Relaxed structures: amorphous C65B28H7 at 3.063 g/cm³

A learned potential made each cell by melting and quenching, and DFT then relaxed it at 0 K.

A cell of the glass, at a fixed density (B29C67H7), relaxed in r2SCAN+rVV10:
103
Lattice="8.4811 0 0 0 8.4811 0 0 0 8.4811" pbc="T T T"
C 1.377 4.136 0.078
C 3.858 2.517 0.194
C 6.977 6.466 0.243
C 0.052 0.283 0.355
B 7.333 3.843 0.355
C 0.823 7.383 0.353
C 8.435 6.148 0.456
C 4.802 7.336 0.548
C 6.985 0.454 0.73
C 2.746 0.278 0.949
B 6.394 5.16 0.944
C 4.256 0.167 0.959
B 0.787 1.607 0.983
C 6.326 7.558 0.974
H 1.459 4.266 1.152
C 2.773 6.269 1.178
C 4.916 4.968 1.326
C 1.949 7.501 1.406
C 4.247 6.312 1.485
B 3.125 2.647 1.575
B 7.88 2.59 1.601
C 8.378 5.64 1.815
C 2.298 1.393 1.941
C 6.749 1.515 1.898
H 4.622 0.321 1.96
B 7.585 4.326 2.005
B 5.371 2.264 2.298
B 4.675 3.835 2.342
B 2.451 5.203 2.312
C 6.227 7.247 2.436
B 0.735 1.768 2.589
C 3.043 3.815 2.555
H 6.33 6.175 2.637
B 4.739 6.94 2.768
B 1.307 7.117 2.833
C 8.404 6.445 2.894
B 8.321 3.234 3.139
C 7.019 1.001 3.305
B 2.966 1.167 3.436
C 4.578 1.544 3.414
H 4.664 4.342 3.57
B 6.573 8.037 3.63
B 2.291 3.058 3.704
C 1.929 5.904 3.654
C 8.316 1.452 3.826
B 7.184 4.332 3.765
H 1.741 7.957 4.039
C 8.078 5.614 4.081
C 4.216 6.752 4.113
B 5.845 1.284 4.208
B 3.715 2.495 4.23
C 1.015 3.615 4.198
B 5.652 4.527 4.28
C 0.944 5.083 4.456
C 3.073 5.985 4.461
C 2.509 0.119 4.563
B 8.166 2.941 4.707
C 5.375 6.095 4.675
C 6.313 7.178 4.947
C 7.57 6.464 5.14
H 4.081 0.783 5.25
B 0.279 0.952 5.181
B 3.573 7.618 5.212
C 3.335 5.197 5.547
C 1.737 0.773 5.627
H 2.077 1.81 5.742
C 4.072 2.796 5.714
C 5.317 3.662 5.71
B 4.82 5.111 5.731
C 5.93 1.445 5.753
C 8.471 7.308 5.889
C 4.463 1.415 6.033
C 1.094 5.185 5.984
C 6.387 2.818 6.203
C 7.992 0.182 6.3
B 7.956 3.202 6.372
C 2.36 4.538 6.375
C 7.451 5.822 6.421
C 1.024 6.609 6.405
C 5.911 7.631 6.386
B 2.831 3.089 6.534
C 6.552 0.437 6.64
C 4.376 7.716 6.648
C 8.341 4.708 6.723
C 1.689 0.203 7.051
C 4.066 0.624 7.226
C 0.199 2.212 7.348
B 5.317 5.549 7.332
C 6.558 6.495 7.252
C 0.307 0.714 7.409
C 1.682 7.183 7.533
B 6.979 2.543 7.739
C 4.245 6.7 7.731
C 2.701 0.783 7.844
C 2.587 2.227 7.829
C 2.664 4.756 7.882
C 6.309 1.129 8.051
C 2.834 6.242 8.116
C 0.092 4.787 8.202
C 1.24 2.656 8.326
C 4.782 1.197 8.416
B 4.085 3.99 8.435
C 5.525 4.443 8.386

A cell of the glass, at a fixed density (B29C67H7), relaxed in r2SCAN+rVV10:
103
Lattice="8.4811 0 0 0 8.4811 0 0 0 8.4811" pbc="T T T"
C 2.626 6.736 0.209
B 5.575 6.066 0.338
C 0.45 5.66 0.532
B 3.728 1.029 0.661
C 4.33 5.062 0.698
C 5.306 7.704 0.735
H 6.208 1.916 0.792
B 5.429 3.419 0.777
H 1.278 3.65 0.843
C 2.506 1.841 0.894
C 6.839 4.005 0.899
B 0.279 0.1 0.997
C 3.159 5.811 1.163
C 6.703 5.56 1.324
C 0.097 1.632 1.366
C 1.074 4.523 1.397
B 6.508 8.378 1.413
C 7.995 6.266 1.481
C 2.981 7.345 1.533
C 4.109 8.247 1.493
C 7.798 7.698 1.706
C 6.29 1.406 1.756
C 1.405 1.866 1.83
B 3.873 2.41 1.855
C 4.635 4.069 1.947
C 2.31 5.108 2.141
C 7.287 3.519 2.294
C 7.504 1.957 2.382
C 1.929 7.51 2.498
C 5.058 1.584 2.571
C 0.1 4.291 2.553
H 4.295 6.326 2.725
C 0.045 5.79 2.825
C 4.49 0.228 2.881
C 3.421 4.175 2.928
C 6.281 5.62 2.913
C 1.628 2.472 3.039
C 6.045 4.163 3.018
C 1.511 6.183 2.951
C 3.031 2.725 3.103
B 7.127 7.95 3.253
C 5.122 6.393 3.407
B 1.872 0.243 3.503
C 0.826 3.594 3.599
C 5.513 7.82 3.574
C 7.606 1.082 3.694
C 7.456 6.33 3.704
C 3.373 0.492 3.928
H 1.621 4.279 3.857
C 5.112 2.187 4.01
C 3.633 1.953 4.225
C 5.422 3.636 4.274
C 4.068 4.442 4.284
B 0.531 0.795 4.446
B 1.969 6.43 4.457
C 4.55 5.804 4.66
B 5.948 1.261 4.896
B 0.064 3.425 4.932
B 8.011 5.798 5.033
C 5.39 8.263 5.037
B 7.761 1.955 5.072
C 3.384 6.657 5.115
H 8.276 8.315 5.08
C 3.793 8.171 5.168
C 3.277 4.028 5.465
B 0.872 7.953 5.543
B 1.013 2.134 5.601
B 3.124 2.428 5.568
C 0.864 6.403 5.552
B 1.807 3.663 5.698
C 6.121 4.083 5.703
C 7.598 4.496 5.669
C 5.248 5.289 6.006
C 6.635 1.775 6.197
B 6.077 7.77 6.383
C 3.092 6.132 6.531
B 3.832 1.276 6.606
C 3.896 4.856 6.575
H 7.015 6.772 6.641
B 2.947 8.39 6.688
B 2.285 1.513 6.772
C 1.598 5.904 6.789
C 1.298 0.119 6.921
C 6.189 3.046 6.916
C 6.837 0.546 7.031
B 8.307 4.182 7.011
C 1.371 4.45 7.049
B 5.933 6.204 7.033
B 0.761 1.689 7.162
B 8.234 0.365 7.488
C 3.453 7.166 7.539
C 2.336 3.709 7.778
B 4.946 7.275 7.775
C 4.592 1.464 7.919
C 4.96 2.937 7.885
C 3.835 4.107 7.871
B 5.691 0.405 7.994
C 7.406 3.404 8.026
C 1.977 2.347 8.079
C 1.262 6.558 8.184
C 0.794 7.952 8.185
H 8.246 5.242 8.284
B 8.325 2.197 8.413

A cell of the glass, at a fixed density (B30C70H8), relaxed in r2SCAN+rVV10:
108
Lattice="8.5997 0 0 0 8.5997 0 0 0 8.5997" pbc="T T T"
C 6.988 7.009 0.135
C 4.938 1.527 0.175
C 2.066 2.276 0.319
H 2.968 1.73 0.482
B 5.681 6.303 0.479
B 7.984 3.172 0.707
C 0.592 4.012 0.655
C 1.232 6.476 0.777
B 3.902 7.011 0.908
B 0.996 8.072 1.123
B 8.22 0.698 1.221
B 6.166 3.38 1.154
C 3 4.3 1.232
B 8.173 6.709 1.205
B 6.845 8.114 1.212
B 2.697 8.336 1.188
B 5.942 0.919 1.286
C 1.753 3.31 1.378
H 6.457 4.557 1.405
B 0.469 5.307 1.417
B 2.597 5.978 1.615
B 4.34 1.189 1.721
C 7.974 2.101 1.771
C 5.175 7.009 1.871
H 3.129 0.669 1.951
C 6.492 2.14 1.987
C 4.065 3.847 2.22
C 8.188 8.019 2.152
B 5.452 4.54 2.378
B 5.421 8.429 2.386
C 4.339 2.389 2.781
C 1.396 3.048 2.811
C 5.439 5.999 2.803
B 8.416 5.146 2.879
C 8.526 2.602 3.02
C 2.486 5.83 3.187
H 3.423 8.376 3.243
C 5.813 2.433 3.281
B 3.314 4.559 3.374
C 6.275 3.82 3.524
C 7.785 3.861 3.529
B 1.418 4.563 3.457
H 7.913 6.11 3.472
B 7.783 8.497 3.603
C 2.084 2.062 3.652
C 6.081 0.033 3.772
C 8.454 1.363 4.041
C 3.489 2.286 4.016
B 1.937 6.986 4.036
C 5.92 6.098 4.093
B 3.748 6.441 4.155
C 3.113 7.91 4.166
C 6.187 1.479 4.321
C 1.241 1.324 4.384
B 8.25 6.955 4.369
C 3.465 3.689 4.594
C 5.862 4.7 4.622
B 6.467 7.418 4.711
C 8.253 4.018 4.988
C 1.115 4.351 4.993
C 3.916 1.387 5.132
C 7.435 1.674 5.087
C 5.265 0.958 5.188
C 0.861 6.854 5.18
C 4.609 4.414 5.302
H 7.868 5.004 5.279
C 3.049 0.222 5.359
C 1.619 0.682 5.61
C 2.431 3.845 5.619
C 4.006 5.782 5.554
C 7.396 3.03 5.701
C 1.291 5.57 5.816
B 6.172 3.944 6.045
C 2.741 5.277 6.199
B 0.895 8.053 6.195
C 6.042 7.538 6.283
C 4.647 6.861 6.408
C 5.788 0.441 6.471
C 7.26 0.986 6.537
C 3.936 2.133 6.468
C 4.768 3.408 6.538
C 1.477 1.766 6.622
C 2.575 2.722 6.606
B 3.503 7.957 6.56
C 7.583 2.412 7.058
C 8.184 8.434 7.106
C 0.394 2.583 7.246
C 0.683 5.364 7.192
B 7.779 5.753 7.241
C 7.252 7.215 7.239
C 2.11 7.548 7.328
B 4.451 0.881 7.419
C 6.648 4.709 7.407
C 2.967 5.521 7.685
C 0.938 3.937 7.767
H 1.651 8.402 7.816
C 2.319 3.328 7.886
C 4.602 3.955 7.933
B 4.274 6.395 7.878
C 1.676 6.254 7.969
C 1.061 1.546 8.103
C 6.86 3.293 8.127
C 5.437 5.168 8.123
B 3.407 8.12 8.235
C 0.205 0.392 8.436
C 3.26 4.262 8.385
H 5.906 0.86 8.564
C 5.413 2.921 8.564

A cell of the glass, at a fixed density (B29C67H7), relaxed in r2SCAN+rVV10:
103
Lattice="8.4811 0 0 0 8.4811 0 0 0 8.4811" pbc="T T T"
C 1.876 3.089 0.116
C 0.523 6.79 0.146
C 3.768 1.392 0.244
C 2.27 1.613 0.304
B 6.451 3.971 0.337
C 8.031 4.421 0.306
C 3.903 6.975 0.289
H 3.74 4.577 0.382
B 6.125 8.323 0.504
H 4.026 0.41 0.605
C 1.239 7.898 0.653
B 7.978 1.045 0.941
B 6.016 2.422 0.914
C 0.08 5.711 0.879
H 5.647 5.83 1.035
H 6.37 7.233 1.122
C 4.456 2.386 1.165
B 2.608 7.212 1.152
B 5.108 6.969 1.253
C 6.541 1 1.388
B 3.64 3.747 1.441
H 2.841 8.375 1.512
C 2.14 3.293 1.604
B 7.377 3.642 1.654
C 2.011 1.805 1.755
B 5.883 4.739 1.79
C 0.561 8.397 1.893
C 1.021 5.417 1.99
C 0.707 1.271 2.096
C 2.155 6.215 2.19
B 8.078 6.161 2.347
C 4.197 1.838 2.469
C 1.262 4.048 2.477
C 4.532 4.505 2.466
C 4.597 7.487 2.628
B 3.249 8.214 2.643
C 3.003 1.256 2.679
B 6.436 1.537 2.813
C 0.022 3.286 2.77
C 8.309 7.632 2.836
H 5.424 8.189 2.785
C 7.049 5.17 2.879
B 4.211 5.819 3.149
C 0.335 1.903 3.34
H 0.778 7.334 3.444
C 5.136 1.983 3.465
C 2.589 5.945 3.505
C 7.786 4.124 3.717
C 7.533 1.381 3.821
B 4.543 3.584 3.756
B 1.869 4.601 3.844
B 2.63 0.578 4.039
B 5.013 6.937 4.019
B 6.146 5.682 4.055
B 2.109 7.345 4.148
C 7.61 8.373 4.05
C 1.505 1.595 4.468
C 3.115 3.771 4.547
C 6.83 3.502 4.612
C 0.414 4.65 4.614
B 6.472 7.435 4.577
B 3.518 6.393 4.736
C 4.965 1.407 4.785
C 5.73 4.326 4.8
C 3.779 0.641 5.118
C 7.174 2.156 5.104
C 2.048 2.821 5.142
C 0.874 7.186 5.2
C 8.434 5.9 5.313
C 6.989 6.27 5.304
B 4.708 7.739 5.382
C 8.427 8.345 5.372
C 0.804 1.045 5.64
C 0.776 3.548 5.609
C 5.974 1.511 5.666
B 3.589 4.962 5.678
C 8.426 2.3 5.982
B 3.049 3.376 6.135
C 5.177 4.742 6.147
C 3.272 0.786 6.418
C 6.107 5.915 6.522
C 1.598 7.301 6.492
C 1.878 0.334 6.706
C 0.045 5.511 6.727
B 2.814 6.308 6.663
C 0.997 4.394 6.844
C 5.291 7.21 6.79
C 2.459 4.8 6.944
C 5.348 3.56 6.978
B 7.787 8.229 7.004
C 5.72 1.199 7.086
C 4.126 2.898 7.067
C 4.221 1.451 7.344
C 0.345 6.863 7.295
C 8.1 2.385 7.427
B 7.213 5.243 7.467
C 4.024 6.862 7.461
C 6.198 8.271 7.463
B 6.482 2.597 7.622
C 8.422 0.98 7.985
C 0.54 3.509 8.008
B 3.089 3.877 8.002
C 1.409 0.599 8.125

A cell of the glass, at a fixed density (B29C68H7), relaxed in r2SCAN+rVV10:
104
Lattice="8.5112 0 0 0 8.5112 0 0 0 8.5112" pbc="T T T"
B 4.013 6.905 0.346
C 4.27 0.675 0.528
C 2.489 4.151 0.547
C 6.13 4.057 0.555
C 5.596 0.123 0.793
C 6.731 2.658 0.774
B 1.843 1.503 0.898
C 2.505 6.761 0.928
B 4.172 2.103 1.073
B 3.401 5.353 1.061
C 6.432 6.367 1.097
B 0.308 6.117 1.211
C 7.806 0.002 1.331
H 3.642 0.27 1.311
C 5.262 7.266 1.266
B 2.62 2.868 1.354
C 6.475 0.613 1.725
C 6.089 5.014 1.738
C 7.654 7.052 1.734
C 7.616 2.849 1.821
H 1.122 4.077 1.818
C 1.865 0.435 2.02
C 0.562 4.952 2.143
C 2.016 7.483 2.07
B 7.586 4.278 2.222
C 4.548 4.993 2.318
B 0.292 0.661 2.383
C 4.795 2.256 2.435
C 4.842 7.373 2.658
C 5.803 1.14 2.895
C 8.224 2.066 2.861
B 3.168 2.366 2.941
C 2.472 1.03 3.207
B 4.613 3.634 3.191
B 7.665 7.11 3.225
C 4.423 6.171 3.258
B 6.583 4.797 3.434
C 1.896 6.923 3.427
B 8.311 4.999 3.532
B 1.438 5.392 3.463
C 5.031 8.473 3.451
C 6.944 1.61 3.747
C 0.053 8.311 3.671
C 7.2 6.041 4.044
B 3.062 6.118 4
B 0.384 2.718 4.135
C 3.154 3.237 4.273
C 5.737 3.849 4.32
C 7.586 0.436 4.39
C 1.259 7.826 4.43
C 2.177 0.529 4.545
C 6.463 2.611 4.717
B 2.51 4.623 4.654
B 0.665 4.345 4.817
B 4.566 6.603 4.906
C 4.715 8.225 4.864
H 3.955 2.91 4.952
B 1.777 3.053 5.064
B 1.146 1.542 5.271
C 3.401 0.416 5.456
B 7.677 3.353 5.511
C 7.245 6.021 5.499
C 3.165 5.873 5.552
C 7.289 0.033 5.708
C 5.413 4.494 5.707
C 5.775 0.273 5.843
C 5.634 1.807 5.83
H 4.344 4.439 5.753
C 5.726 5.943 5.823
H 1.168 6.242 5.821
C 0.891 7.277 5.814
C 8.073 4.779 5.914
B 4.047 1.848 5.982
C 7.904 7.21 6.132
C 8.37 1.065 6.277
H 3.461 3.708 6.575
C 7.966 2.417 6.692
B 1.825 2.393 6.762
C 2.964 8.474 6.799
H 1.962 4.739 6.889
C 6.251 2.498 6.977
C 3.3 2.721 6.986
C 5.887 3.92 7.014
B 2.792 5.795 7.029
C 1.568 7.946 7.074
C 5.408 8.168 7.142
C 5.491 6.562 7.219
C 0.466 0.466 7.524
B 8.358 4.67 7.46
C 0.526 2.926 7.6
C 7.842 6.941 7.673
C 4.009 8.401 7.759
B 1.475 4.268 7.938
C 6.889 4.673 7.918
B 4.319 5.586 7.88
C 1.816 6.734 8.002
C 6.383 0.317 8.084
C 1.145 1.633 8.098
C 6.634 6.164 8.076
C 6.473 1.814 8.153
C 4.907 4.139 8.195
C 0.478 6.067 8.198
C 7.824 8.337 8.302
B 3.64 3.223 8.414

A cell of the glass, at a fixed density (B30C69H8), relaxed in r2SCAN+rVV10:
107
Lattice="8.5702 0 0 0 8.5702 0 0 0 8.5702" pbc="T T T"
C 6.761 3.364 0.134
B 6.328 0.403 0.153
B 1.363 1.496 0.326
B 5.215 3.769 0.335
H 6.212 6.048 0.402
B 4.686 8.315 0.36
C 4.383 2.494 0.52
C 0.194 5.16 0.647
B 2.94 2.732 0.852
C 0.989 3.966 1.013
C 7.334 1.246 1.065
C 2.807 5.57 1.22
C 1.496 7.671 1.303
C 0.217 1.1 1.422
C 2.441 4.117 1.443
C 7.727 7.312 1.468
C 7.174 3.394 1.643
C 8.387 6.035 1.623
B 4.976 7.117 1.621
C 5.034 4.594 1.709
C 4.2 5.793 1.829
C 3.961 8.251 1.774
C 0.307 8.272 1.94
B 1.7 6.242 2.01
C 2.617 8.011 2.028
B 4.973 2.089 2.057
C 6.588 2.071 2.115
C 0.084 3.469 2.094
C 6.4 7.388 2.155
B 6.434 4.56 2.272
C 0.634 2.158 2.502
B 2.221 2.173 2.454
C 4.344 0.744 2.744
C 4.454 3.511 2.71
C 2.899 3.653 2.841
C 0.491 5.868 2.909
H 4.03 5.934 2.907
C 2.963 1.125 3.333
C 0.055 4.499 3.297
C 6.33 7.765 3.432
C 0.669 8.22 3.409
C 2.236 8.368 3.411
C 7.128 4.716 3.604
B 6.9 2.021 3.663
C 5.193 0.066 3.859
C 0.163 1.938 3.871
C 0.174 6.93 3.932
C 5.091 3.509 4.087
C 2.37 4.273 4.067
C 0.175 0.671 4.286
C 6.593 3.455 4.278
C 7.268 7.137 4.396
C 0.934 4.185 4.471
C 2.924 7.659 4.499
C 5.851 1.205 4.568
B 3.129 1.861 4.663
C 4.61 4.715 4.681
C 6.791 5.744 4.659
C 4.721 2.28 4.831
C 4.284 7.932 4.821
C 3.248 4.837 4.937
C 0.661 2.797 5.008
C 5.387 5.74 5.098
C 0.829 6.597 5.238
C 2.26 6.783 5.264
C 0.502 5.181 5.556
B 6.766 0.695 5.726
C 1.917 2.113 5.667
C 7.547 5.109 5.748
B 8.527 0.404 5.77
C 7.012 3.687 5.761
C 7.379 7.764 5.784
C 3.068 5.834 6.015
B 4.507 6.453 6.123
B 4.268 2.488 6.196
C 8.248 2.912 6.156
C 0.173 7.488 6.281
B 4.626 8.307 6.281
H 2.244 2.847 6.394
B 1.427 0.92 6.599
H 3.889 3.453 6.688
B 7.801 1.6 6.774
C 4.488 1.199 6.876
C 1.024 4.92 6.916
C 7.162 5.419 7.135
B 6.113 1.147 7.181
C 2.439 5.279 7.241
B 6.418 7.969 7.158
C 0.381 3.614 7.301
B 6.232 4.103 7.289
H 3.035 4.417 7.53
B 4.871 7.296 7.52
H 5.017 4.419 7.64
C 0.283 7.322 7.743
B 3.622 0.283 7.772
B 0.042 5.791 7.783
B 6.214 6.37 7.838
C 2.082 0.335 7.858
H 2.229 3.198 8.047
B 7.806 4.298 8.083
H 3.596 6.61 8.231
B 7.149 1.945 8.281
B 4.826 1.288 8.406
C 1.175 2.981 8.394
C 2.597 6.234 8.384
C 1.626 7.51 8.401
B 7.579 7.688 8.524
